Relaxed crystal structures

AgGaTeS (I212121), relaxed in r2SCAN:
{"group": "I2_12_12_1", "cell": {"a": 5.862, "b": 6.283, "c": 11.168}, "sites": [["Ag", "4c", 0, 0.25, 0.0931], ["Ga", "4c", 0, 0.25, 0.6157], ["Te", "4a", 0.7444, 0, 0.25], ["S", "4b", 0.25, 0.9488, 0]]}

CdGaSbS (I212121), relaxed in r2SCAN:
{"group": "I2_12_12_1", "cell": {"a": 6.165, "b": 6.355, "c": 11.082}, "sites": [["Cd", "4c", 0, 0.25, 0.117], ["Ga", "4c", 0, 0.25, 0.6166], ["Sb", "4a", 0.7277, 0, 0.25], ["S", "4b", 0.25, 0.9511, 0]]}

AgGaTeS (Cc), relaxed in r2SCAN:
{"group": "Cc", "cell": {"a": 8.561, "b": 8.594, "c": 6.905, "beta": 125.74}, "sites": [["Ag", "4a", 0, 0.8499, 0], ["Ga", "4a", 0.5378, 0.8897, 0.0001], ["S", "4a", 0.6367, 0.8967, 0.7517], ["Te", "4a", 0.1621, 0.8672, 0.7477]]}

TlGaTeS (Fmmm), relaxed in r2SCAN:
{"group": "Fmmm", "cell": {"a": 11.879, "b": 11.617, "c": 6.608}, "sites": [["Tl", "8f", 0.25, 0.25, 0.25], ["Ga", "8i", 0, 0, 0.2289], ["S", "8g", 0.1467, 0, 0], ["Te", "8h", 0, 0.3317, 0]]}

AgGaTeS (Pna21), relaxed in r2SCAN:
{"group": "Pna2_1", "cell": {"a": 7.325, "b": 8.408, "c": 6.738}, "sites": [["Ag", "4a", 0.3808, 0.1478, 0.47], ["Ga", "4a", 0.0586, 0.1135, -0.0013], ["S", "4a", 0.0553, 0.1091, 0.3436], ["Te", "4a", 0.3991, 0.1257, 0.8789]]}

AuGaTeS (Pna21), relaxed in r2SCAN:
{"group": "Pna2_1", "cell": {"a": 7.373, "b": 8.455, "c": 6.627}, "sites": [["Au", "4a", 0.3293, 0.1982, 0.477], ["Ga", "4a", 0.0558, 0.1215, -0.0283], ["S", "4a", 0.0453, 0.1124, 0.3248], ["Te", "4a", 0.3965, 0.1186, 0.857]]}

AgGaTeS (Pna21), relaxed in r2SCAN:
{"group": "Pna2_1", "cell": {"a": 6.894, "b": 8.545, "c": 6.992}, "sites": [["Ag", "4a", 0.4335, 0.1012, 0.54], ["Ga", "4a", 0.087, 0.1401, -0.0039], ["Te", "4a", 0.0676, 0.1184, 0.3709], ["S", "4a", 0.4089, 0.1444, 0.9001]]}
